Relaxed structures from a DFT study of a Si dangling bond (backed by two Si and one O) near the interface of Al2O3 on Si(001)

They can include metastable forms and reference structures, such as a clean host or a free molecule. Learned potentials proposed many of the starting structures, and made any amorphous part.

A reaction's end (Al54H6NO93Si104, net moment 1 μB), relaxed in r2SCAN:
258
Lattice="10.8885 0 0 0 10.8885 0 0.0498 0.3116 31.9149" pbc="T T T"
O 1.471 4.256 0.004
O 4.052 7.095 0.092
Si 8.371 2.574 0.546
Si 0.247 5.293 0.51
Si 5.119 5.919 0.52
Si 6.012 10.429 0.489
Si 7.75 8.767 0.627
Si 10.701 0.43 0.68
Si 2.577 3.196 0.671
Si 3.054 8.255 0.694
Si 6.876 1.334 1.84
Si 1.396 6.962 1.789
Si 6.823 6.972 1.823
Si 1.448 1.552 1.934
Si 9.582 4.16 1.862
Si 9.504 9.692 1.882
Si 4.119 4.341 1.969
Si 4.321 9.676 1.988
Si 5.533 2.845 3.143
Si 8.228 5.593 3.148
Si 2.86 0.163 3.218
Si 0.056 8.315 3.163
Si 8.224 0.139 3.344
Si 0.029 2.856 3.308
Si 2.726 5.665 3.297
Si 5.561 8.269 3.358
Si 6.882 4.221 4.532
Si 9.583 6.959 4.55
Si 1.442 9.678 4.539
Si 4.178 1.541 4.587
Si 1.405 4.251 4.628
Si 9.592 1.503 4.673
Si 4.13 6.96 4.662
Si 6.901 9.642 4.696
Si 5.522 5.567 5.939
Si 0.102 0.132 5.956
Si 5.516 0.164 5.978
Si 2.798 2.883 5.952
Si 8.223 2.897 5.969
Si 0.049 5.618 5.96
Si 2.778 8.345 5.97
Si 8.275 8.289 6
Si 1.448 1.507 7.32
Si 6.88 1.524 7.342
Si 4.165 4.229 7.312
Si 9.593 4.252 7.331
Si 6.883 6.929 7.325
Si 1.43 6.969 7.328
Si 4.145 9.69 7.335
Si 9.64 9.671 7.33
Si 2.795 0.154 8.7
Si 8.271 0.153 8.677
Si 0.076 2.873 8.674
Si 5.511 2.887 8.688
Si 2.816 5.598 8.667
Si 8.247 5.599 8.705
Si 0.093 8.33 8.7
Si 5.524 8.315 8.674
Si 4.164 1.515 10.039
Si 1.451 4.236 10.024
Si 4.181 6.944 10.05
Si 9.612 6.986 10.047
Si 6.907 9.676 10.032
Si 9.613 1.516 10.067
Si 6.883 4.237 10.051
Si 1.437 9.684 10.075
Si 5.572 0.185 11.372
Si 2.792 2.857 11.391
Si 8.223 2.874 11.415
Si 0.101 5.624 11.367
Si 5.575 5.615 11.433
Si 2.818 8.308 11.395
Si 8.252 8.326 11.43
Si 0.07 0.148 11.451
Si 4.214 4.185 12.705
Si 9.584 4.298 12.691
Si 4.233 9.681 12.676
Si 1.443 1.516 12.797
Si 6.896 1.506 12.827
Si 1.449 6.959 12.764
Si 6.944 6.967 12.848
Si 9.565 9.695 12.833
Si 10.855 2.919 14.031
Si 2.87 5.54 14.009
Si 2.883 10.974 14.047
Si 0.058 8.307 14.134
Si 5.581 8.415 14.117
Si 5.519 2.868 14.177
Si 8.326 5.587 14.219
Si 8.211 0.169 14.267
Si 1.439 4.188 15.292
Si 4.219 6.962 15.311
Si 1.463 9.697 15.388
Si 4.135 1.444 15.513
Si 9.582 1.627 15.547
Si 6.918 4.201 15.563
Si 9.667 6.984 15.636
Si 6.821 9.717 15.701
Si 0.634 0.715 16.419
H 4.119 4.383 16.482
Si 2.699 8.143 16.613
Si 2.408 2.518 16.656
Si 0.545 5.804 16.702
Si 5.87 5.979 16.68
Si 8.112 8.202 16.983
Si 5.611 0.44 17.085
Si 8.037 2.697 17.061
O 1.63 6.982 17.146
N 3.733 3.9 17.286
O 7.013 6.995 17.275
O 6.979 1.397 17.528
H 0.215 0.36 17.818
H 4.52 3.569 17.846
O 3.587 8.738 17.812
H 3.284 4.591 17.894
O 0.421 5.04 18.152
O 2.071 2.356 18.293
O 8.635 8.835 18.36
O 8.4 3.307 18.495
O 5.169 0.409 18.73
Al 1.531 0.841 19.26
Al 0.917 3.619 19.272
O 1.475 10.011 19.298
Al 6.987 0.879 19.422
Al 3.7 8.251 19.46
O 8.744 0.607 19.647
O 5.413 7.601 19.599
O 2.365 4.663 19.672
O 5.198 4.764 19.718
Al 1.077 6.063 19.722
O 0.28 2.03 19.76
O 7.861 5.556 19.865
Al 8.644 9.624 19.933
Al 6.19 6.104 20.033
O 2.21 7.458 20.003
O 10.641 7.239 20.077
Al 7.733 3.73 20.152
O 6.571 2.34 20.278
O 6.895 10.126 20.275
Al 4.363 0.211 20.412
Al 0.826 8.782 20.366
O 2.814 1.044 20.521
O 0.057 4.741 20.496
Al 3.796 4.451 20.632
Al 9.797 1.538 20.699
Al 9.114 6.55 20.703
O 4.254 9.397 20.694
O 10.15 9.644 20.835
Al 6.001 8.708 20.94
O 8.076 8.064 21.068
O 9.08 3.089 21.232
O 4.077 3.029 21.635
O 6.087 6.57 21.784
O 5.249 0.726 21.867
Al 2.656 1.984 22.017
Al 5.821 2.5 22.043
O 6.903 4.04 22.047
O 3.382 5.527 22.045
O 10.563 0.903 22.126
O 1.353 9.209 22.137
O 1.437 3.278 22.221
Al 10.479 4.362 22.155
O 9.058 5.636 22.254
Al 10.605 10.003 22.549
O 6.195 9.124 22.712
Al 4.656 6.465 22.777
O 7.356 1.656 22.895
Al 8.18 8.415 22.863
Al 6.656 10.923 22.882
Al 8.308 3.109 23.001
Al 2.145 4.688 23.001
O 0.69 5.633 23.048
Al 7.213 5.551 23.088
O 9.969 8.294 23.2
O 8.327 10.188 23.247
O 3.971 7.95 23.287
O 2.07 1.033 23.369
Al 2.419 8.758 23.415
O 10.058 3.136 23.524
Al 0.294 1.698 23.665
O 7.621 7.135 23.949
O 5.281 2.718 23.955
O 5.464 5.55 24.009
Al 10.881 6.991 23.966
O 7.919 4.33 24.323
Al 4.972 9.188 24.258
O 10.692 10.8 24.304
O 2.948 4.066 24.413
O 5.747 10.826 24.486
O 1.454 7.846 24.596
O 3.215 9.84 24.617
Al 4.714 4.178 24.701
Al 9.065 10.451 24.852
Al 2.175 0.446 25.102
Al 5.081 1.417 25.083
O 1 2.004 25.416
O 10.231 6.143 25.365
Al 8.847 5.048 25.596
Al 7.358 7.656 25.636
O 5.679 8.294 25.646
O 3.453 1.581 25.714
O 8.51 9.019 25.719
Al 2.286 3.149 25.884
O 8.524 0.594 26.19
Al 1.951 8.392 26.243
O 7.696 6.088 26.445
O 1.46 10.183 26.431
O 4.451 4.319 26.481
O 1.829 4.913 26.525
O 5.866 2.009 26.565
O 9.846 4.21 26.819
O 3.439 7.426 26.767
Al 0.258 5.711 26.92
Al 3.367 5.686 27.074
Al 7.335 1.356 27.192
O 0.759 7.487 27.206
Al 5.165 8.101 27.424
Al 8.199 9.728 27.383
Al 4.7 2.843 27.674
O 7.212 8.272 27.706
Al 0.399 10.852 27.716
O 2.704 2.891 27.759
O 9.925 9.708 27.947
Al 9.657 2.96 28.001
O 7.946 2.631 28.189
O 5.619 6.516 28.247
Al 7.589 6.571 28.174
O 7.029 10.87 28.225
O 10.593 1.497 28.34
O 4.654 9.411 28.39
O 9.406 6.873 28.546
Al 10.61 8.117 28.503
O 0.499 5.2 28.684
O 4.406 1.334 28.77
Al 1.887 4.176 28.932
O 3.291 5.267 28.859
O 1.777 10.922 28.919
Al 2.678 1.524 28.956
O 5.576 3.756 28.954
Al 5.43 10.738 29.127
O 7.936 5.203 29.291
Al 4.981 5.382 29.416
Al 7.257 3.618 29.536
Al 9.79 5.389 29.622
O 9.892 3.497 29.688
O 1.625 2.661 29.92
O 0.548 8.561 29.897
Al 10.825 2.046 30.184
Al 1.393 9.924 30.368
O 5.701 10.92 30.838
O 0.384 0.404 31.029
O 5.531 5.545 31.023
O 7.529 3.15 31.157
O 10.288 6.005 31.16
H 8.224 8.71 31.155
H 3.451 2.898 31.504
O 2.637 9.611 31.472
O 9.785 1.971 31.879

A reaction's end (Al54H6NO93Si104, net moment 1 μB), relaxed in r2SCAN:
258
Lattice="10.8885 0 0 0 10.8885 0 0.0498 0.3116 31.9149" pbc="T T T"
O 1.458 4.255 0.021
O 4.042 7.101 0.1
Si 8.372 2.583 0.548
Si 0.242 5.302 0.518
Si 5.111 5.928 0.528
Si 6.008 10.437 0.491
Si 7.74 8.772 0.632
Si 10.698 0.441 0.682
Si 2.568 3.199 0.684
Si 3.049 8.262 0.708
Si 6.867 1.346 1.838
Si 1.386 6.971 1.796
Si 6.81 6.982 1.832
Si 1.436 1.56 1.946
Si 9.57 4.173 1.866
Si 9.494 9.703 1.881
Si 4.107 4.351 1.976
Si 4.315 9.688 1.995
Si 5.518 2.852 3.144
Si 2.846 0.169 3.224
Si 8.212 5.601 3.153
Si 0.04 8.323 3.165
Si 8.209 0.147 3.343
Si 0.013 2.866 3.312
Si 2.711 5.672 3.303
Si 5.548 8.279 3.365
Si 6.861 4.231 4.534
Si 1.421 9.688 4.54
Si 4.158 1.553 4.589
Si 1.385 4.261 4.633
Si 9.563 6.97 4.553
Si 9.569 1.514 4.673
Si 4.11 6.972 4.664
Si 6.884 9.656 4.7
Si 5.498 5.576 5.938
Si 0.075 0.14 5.953
Si 5.491 0.175 5.978
Si 2.774 2.892 5.956
Si 8.198 2.906 5.969
Si 0.025 5.629 5.963
Si 8.252 8.299 6.003
Si 2.754 8.354 5.97
Si 1.416 1.515 7.318
Si 6.85 1.538 7.339
Si 4.137 4.246 7.313
Si 9.563 4.263 7.33
Si 6.853 6.94 7.324
Si 1.403 6.984 7.329
Si 4.117 9.702 7.333
Si 9.612 9.685 7.332
Si 2.758 0.16 8.697
Si 8.234 0.164 8.674
Si 0.04 2.879 8.67
Si 5.481 2.903 8.685
Si 2.786 5.616 8.668
Si 8.213 5.609 8.702
Si 0.062 8.342 8.701
Si 5.492 8.325 8.672
Si 4.124 1.529 10.023
Si 1.415 4.247 10.01
Si 9.575 6.999 10.041
Si 6.871 9.685 10.029
Si 9.565 1.531 10.064
Si 6.847 4.254 10.053
Si 4.146 6.966 10.056
Si 1.402 9.694 10.084
Si 0.058 5.626 11.348
Si 0.017 0.156 11.443
Si 5.523 0.197 11.352
Si 2.758 2.874 11.372
Si 8.176 2.887 11.42
Si 5.54 5.636 11.433
Si 2.775 8.32 11.416
Si 8.216 8.336 11.428
Si 4.176 4.197 12.689
Si 9.534 4.327 12.688
Si 4.188 9.727 12.687
Si 6.827 1.513 12.812
Si 1.379 1.554 12.766
Si 1.403 6.936 12.761
Si 9.528 9.7 12.838
Si 6.91 6.986 12.853
Si 10.823 2.96 14.023
Si 2.831 5.522 14.013
Si 2.775 11.016 14.003
Si 10.901 8.278 14.124
Si 5.528 8.436 14.106
Si 8.14 0.178 14.238
Si 5.486 2.906 14.158
Si 8.291 5.597 14.232
Si 1.432 4.167 15.342
Si 4.179 6.957 15.273
Si 1.454 9.652 15.339
Si 9.494 1.665 15.488
Si 6.867 4.234 15.569
Si 9.636 6.98 15.654
Si 6.772 9.731 15.684
Si 4.329 2.042 16.052
Si 0.383 0.51 16.393
Si 2.046 2.176 16.516
Si 2.694 8.126 16.611
Si 0.524 5.801 16.741
Si 5.788 5.982 16.675
Si 8.059 8.209 16.994
Si 5.65 0.455 17.129
Si 8.002 2.723 17.064
N 4.628 3.315 17.235
O 1.599 6.994 17.151
O 6.943 7.029 17.236
H 3.877 3.954 17.464
O 7.064 1.346 17.567
H 0.055 0.26 17.826
O 3.59 8.723 17.803
H 5.054 5.655 17.899
H 5.138 3.155 18.096
O 2.032 2.314 18.183
O 0.414 5.042 18.193
O 8.583 8.838 18.381
O 8.353 3.348 18.493
O 5.247 0.359 18.773
Al 1.004 3.611 19.239
Al 1.579 0.842 19.296
O 1.482 10.02 19.283
Al 7.043 0.868 19.454
Al 3.747 8.251 19.455
O 2.473 4.625 19.585
O 5.457 7.618 19.597
O 8.796 0.606 19.665
Al 1.15 6.04 19.736
O 0.334 2.039 19.758
O 5.357 4.699 19.843
O 7.909 5.597 19.865
Al 6.24 6.133 20.035
O 2.257 7.454 19.997
Al 8.672 9.632 19.961
O 10.691 7.207 20.088
Al 7.691 3.763 20.163
O 6.595 2.315 20.307
Al 0.864 8.77 20.366
O 6.935 10.149 20.364
Al 4.432 11.081 20.426
O 2.89 1.053 20.495
Al 3.861 4.42 20.603
O 0.242 4.688 20.564
Al 9.833 1.58 20.694
Al 9.13 6.606 20.707
O 4.287 9.383 20.71
O 10.19 9.621 20.84
Al 6.037 8.691 20.985
O 8.102 8.088 21.093
O 9.092 3.126 21.204
O 4.121 3.026 21.649
O 6.106 6.615 21.785
O 5.245 0.727 21.915
O 3.391 5.498 22.016
O 10.614 0.914 22.102
Al 2.782 1.911 22.051
Al 5.853 2.499 22.066
O 6.937 4.051 22.062
O 1.399 9.198 22.125
Al 10.451 4.413 22.157
O 9.087 5.673 22.241
O 1.5 3.132 22.372
Al 10.663 10.014 22.549
Al 4.656 6.455 22.756
O 6.229 9.124 22.75
O 7.379 1.659 22.901
Al 8.224 8.432 22.895
Al 6.685 10.919 22.904
Al 8.328 3.114 23.003
Al 2.171 4.641 23
O 0.719 5.599 23.067
Al 7.23 5.568 23.104
O 10.011 8.291 23.199
O 2.173 0.91 23.346
O 3.996 7.95 23.276
O 8.367 10.204 23.265
Al 2.445 8.755 23.423
O 10.072 3.163 23.487
Al 0.423 1.797 23.555
O 5.31 2.722 23.972
O 5.49 5.557 23.988
Al 10.917 6.983 23.967
O 7.662 7.139 23.964
O 7.948 4.343 24.326
Al 4.999 9.173 24.28
O 10.771 10.791 24.284
O 3 4.105 24.433
O 5.754 10.823 24.501
O 1.482 7.83 24.592
Al 4.762 4.191 24.714
O 3.224 9.768 24.71
Al 9.145 10.469 24.855
Al 2.166 0.433 25.098
Al 5.09 1.414 25.094
O 1.048 2.045 25.327
O 10.258 6.152 25.372
Al 8.877 5.055 25.604
O 3.462 1.569 25.712
Al 7.405 7.669 25.652
O 5.719 8.284 25.655
O 8.559 9.034 25.717
Al 2.326 3.154 25.871
O 8.571 0.605 26.194
Al 2.008 8.424 26.22
O 1.463 10.206 26.448
O 4.498 4.332 26.492
O 1.858 4.912 26.546
O 7.724 6.091 26.453
O 5.888 2.01 26.569
O 9.879 4.216 26.82
O 3.48 7.429 26.768
Al 0.29 5.734 26.924
Al 3.398 5.694 27.072
Al 7.366 1.363 27.183
O 0.808 7.51 27.198
Al 5.194 8.103 27.426
Al 8.235 9.741 27.38
O 2.736 2.89 27.748
Al 4.733 2.854 27.683
O 7.254 8.281 27.698
Al 0.42 10.854 27.743
Al 9.682 2.969 27.999
O 9.949 9.715 27.966
O 7.97 2.642 28.182
Al 7.62 6.581 28.179
O 7.059 10.881 28.222
O 10.624 1.511 28.339
O 5.658 6.531 28.265
O 4.686 9.42 28.384
O 9.445 6.876 28.532
Al 10.65 8.123 28.496
O 0.526 5.216 28.689
O 4.435 1.345 28.775
Al 1.915 4.186 28.899
O 3.323 5.272 28.855
O 1.803 10.932 28.937
Al 2.706 1.533 28.957
O 5.606 3.768 28.961
Al 5.458 10.747 29.122
O 7.965 5.216 29.298
Al 5.009 5.392 29.422
Al 7.289 3.629 29.532
Al 9.818 5.4 29.62
O 9.912 3.507 29.687
O 1.651 2.68 29.909
O 0.572 8.569 29.901
Al 10.852 2.065 30.185
Al 1.405 9.936 30.38
O 5.71 10.923 30.838
O 0.392 0.42 31.033
O 5.536 5.555 31.036
O 7.538 3.156 31.155
O 10.293 6.019 31.164
H 8.21 8.71 31.161
H 3.443 2.892 31.523
O 2.638 9.628 31.495
O 9.79 1.986 31.884

A reaction's end (Al54H6NO93Si104, net moment 1 μB), relaxed in r2SCAN:
258
Lattice="10.8885 0 0 0 10.8885 0 0.0498 0.3116 31.9149" pbc="T T T"
O 1.468 4.247 0
O 4.044 7.083 0.098
Si 0.246 5.287 0.517
Si 5.115 5.912 0.532
Si 6.007 10.421 0.494
Si 8.37 2.565 0.556
Si 7.741 8.757 0.634
Si 10.697 0.419 0.69
Si 2.571 3.189 0.682
Si 3.05 8.245 0.703
Si 6.868 1.326 1.846
Si 1.389 6.955 1.798
Si 6.814 6.965 1.835
Si 1.44 1.545 1.944
Si 9.577 4.154 1.867
Si 9.495 9.682 1.889
Si 4.11 4.335 1.98
Si 4.314 9.671 1.994
Si 2.85 0.153 3.227
Si 5.52 2.834 3.151
Si 8.218 5.583 3.155
Si 0.043 8.304 3.172
Si 0.018 2.848 3.316
Si 2.714 5.656 3.306
Si 8.211 0.128 3.351
Si 5.55 8.263 3.366
Si 6.868 4.212 4.538
Si 1.427 9.67 4.545
Si 4.163 1.532 4.598
Si 1.391 4.242 4.639
Si 9.567 6.949 4.561
Si 9.576 1.495 4.678
Si 4.114 6.955 4.667
Si 6.886 9.634 4.707
Si 5.504 5.559 5.939
Si 0.083 0.122 5.958
Si 5.499 0.154 5.989
Si 2.779 2.873 5.963
Si 8.206 2.887 5.975
Si 0.032 5.608 5.971
Si 2.761 8.335 5.976
Si 8.255 8.277 6.011
Si 1.423 1.496 7.329
Si 6.863 1.517 7.35
Si 4.147 4.227 7.314
Si 9.572 4.24 7.339
Si 6.856 6.915 7.333
Si 1.413 6.963 7.335
Si 4.123 9.68 7.343
Si 9.62 9.664 7.333
Si 2.766 0.14 8.706
Si 8.252 0.143 8.682
Si 0.049 2.858 8.683
Si 5.491 2.886 8.686
Si 2.796 5.591 8.672
Si 8.219 5.585 8.708
Si 0.071 8.324 8.702
Si 5.496 8.301 8.682
Si 4.135 1.516 10.023
Si 1.427 4.226 10.021
Si 9.581 6.981 10.036
Si 6.886 9.661 10.028
Si 9.588 1.501 10.084
Si 6.861 4.223 10.062
Si 4.147 6.939 10.067
Si 1.406 9.674 10.089
Si 5.542 0.184 11.333
Si 0.066 5.615 11.339
Si 2.761 2.841 11.377
Si 8.186 2.846 11.428
Si 5.554 5.611 11.431
Si 2.768 8.293 11.413
Si 8.236 8.319 11.423
Si 0.047 0.139 11.47
Si 4.193 9.71 12.637
Si 4.182 4.171 12.678
Si 9.57 4.284 12.668
Si 1.421 1.517 12.808
Si 6.845 1.463 12.829
Si 1.374 6.936 12.771
Si 6.932 6.965 12.836
Si 9.536 9.681 12.849
Si 10.851 2.931 14.018
Si 2.817 5.513 13.956
Si 5.565 8.463 14.029
Si 2.873 10.995 14.041
Si 5.471 2.843 14.141
Si 8.327 5.576 14.172
Si 10.884 8.278 14.164
Si 8.158 11.025 14.276
Si 4.152 7.028 15.131
Si 1.44 4.183 15.324
Si 1.469 9.662 15.357
Si 9.519 1.65 15.503
Si 6.931 4.152 15.458
Si 4.106 1.478 15.556
Si 9.588 6.941 15.685
Si 6.756 9.672 15.717
Si 0.478 0.587 16.389
Si 5.728 5.897 16.374
Si 2.135 2.278 16.533
Si 2.712 8.128 16.578
Si 0.532 5.808 16.704
Si 8.009 2.706 17.029
H 4.317 4.069 16.956
Si 7.902 8.04 17.021
Si 5.601 0.444 17.079
O 1.654 6.964 17.136
O 6.736 6.837 17.298
N 4.52 4.951 17.428
O 6.976 1.396 17.515
H 3.62 5.413 17.566
H 0.157 0.306 17.825
O 3.634 8.664 17.785
O 2.166 2.4 18.21
O 0.441 5.057 18.164
H 4.886 4.743 18.425
O 8.444 8.685 18.398
O 8.368 3.325 18.463
O 5.193 0.406 18.735
Al 1.608 0.87 19.236
Al 1 3.641 19.228
O 1.534 10.037 19.292
Al 7.021 0.89 19.399
Al 3.708 8.288 19.462
O 8.78 0.585 19.59
O 2.443 4.682 19.645
O 0.335 2.045 19.688
Al 1.116 6.07 19.717
O 5.41 7.605 19.682
O 5.278 4.797 19.823
O 7.912 5.562 19.876
Al 8.635 9.587 19.917
O 2.235 7.476 20.002
Al 7.766 3.728 20.146
Al 6.278 6.16 20.122
O 10.676 7.243 20.07
O 6.601 2.336 20.282
O 6.919 10.159 20.312
Al 4.401 0.264 20.406
Al 0.857 8.797 20.352
O 2.857 1.102 20.505
O 0.139 4.735 20.501
Al 9.848 1.53 20.635
Al 3.819 4.462 20.674
Al 9.161 6.558 20.717
O 4.254 9.451 20.681
O 10.163 9.636 20.795
Al 5.976 8.78 20.955
O 8.095 8.054 21.08
O 9.121 3.072 21.195
O 4.123 3.041 21.658
O 5.265 0.738 21.887
O 6.14 6.539 21.856
Al 2.702 1.994 22.033
O 10.612 0.899 22.073
Al 5.864 2.502 22.061
O 6.953 4.032 22.054
Al 10.531 4.359 22.148
O 3.413 5.537 22.073
O 1.37 9.216 22.124
O 1.486 3.285 22.227
O 9.109 5.627 22.256
Al 10.613 10.002 22.521
O 6.2 9.128 22.72
Al 4.69 6.464 22.822
O 7.393 1.653 22.899
Al 8.197 8.404 22.87
Al 6.68 10.926 22.889
Al 8.354 3.102 22.984
Al 2.175 4.692 23.028
Al 7.246 5.539 23.115
O 0.722 5.632 23.064
O 9.992 8.29 23.183
O 8.345 10.18 23.238
O 3.987 7.957 23.284
O 2.102 1.024 23.361
Al 2.432 8.765 23.411
O 10.098 3.123 23.495
Al 0.324 1.684 23.639
O 5.318 2.716 23.973
Al 10.896 6.989 23.97
O 7.657 7.128 23.968
O 5.492 5.542 24.052
O 7.965 4.315 24.324
Al 4.985 9.194 24.268
O 10.699 10.81 24.271
O 2.979 4.054 24.427
O 5.773 10.826 24.496
O 1.466 7.855 24.594
O 3.233 9.842 24.618
Al 4.741 4.166 24.73
Al 9.081 10.457 24.845
Al 2.197 0.45 25.105
Al 5.104 1.413 25.098
O 1.023 1.998 25.401
O 10.247 6.145 25.373
Al 8.869 5.045 25.607
O 5.694 8.286 25.643
O 3.473 1.579 25.723
Al 7.379 7.655 25.652
O 8.53 9.024 25.711
Al 2.299 3.146 25.896
O 8.54 0.597 26.187
Al 1.964 8.39 26.245
O 7.707 6.075 26.45
O 1.468 10.184 26.426
O 4.463 4.311 26.503
O 1.842 4.915 26.516
O 5.881 2.007 26.58
O 9.869 4.205 26.824
O 3.452 7.418 26.767
Al 0.275 5.708 26.93
Al 3.372 5.679 27.085
Al 7.354 1.355 27.198
O 0.776 7.486 27.21
Al 5.175 8.092 27.421
Al 8.216 9.727 27.379
Al 4.711 2.838 27.691
O 7.234 8.263 27.688
Al 0.413 10.846 27.723
O 2.706 2.888 27.77
O 9.938 9.701 27.945
Al 9.675 2.957 28.009
O 7.963 2.63 28.193
Al 7.601 6.561 28.178
O 7.046 10.864 28.225
O 10.606 1.491 28.344
O 5.634 6.515 28.256
O 4.671 9.41 28.377
O 9.422 6.861 28.538
Al 10.621 8.111 28.505
O 0.518 5.194 28.691
O 4.413 1.329 28.774
O 3.301 5.262 28.87
O 1.787 10.91 28.924
Al 2.685 1.515 28.966
O 5.588 3.753 28.965
Al 1.899 4.17 28.967
Al 5.442 10.732 29.128
O 7.949 5.198 29.297
Al 4.994 5.38 29.428
Al 7.269 3.614 29.543
Al 9.803 5.384 29.628
O 9.908 3.493 29.694
O 1.633 2.647 29.935
O 0.551 8.555 29.901
Al 10.829 2.038 30.199
Al 1.394 9.917 30.378
O 5.704 10.91 30.839
O 0.384 0.395 31.036
O 5.538 5.542 31.035
O 7.536 3.14 31.161
O 10.294 6.005 31.164
H 8.211 8.698 31.162
H 3.449 2.89 31.517
O 2.641 9.6 31.476
O 9.784 1.962 31.884
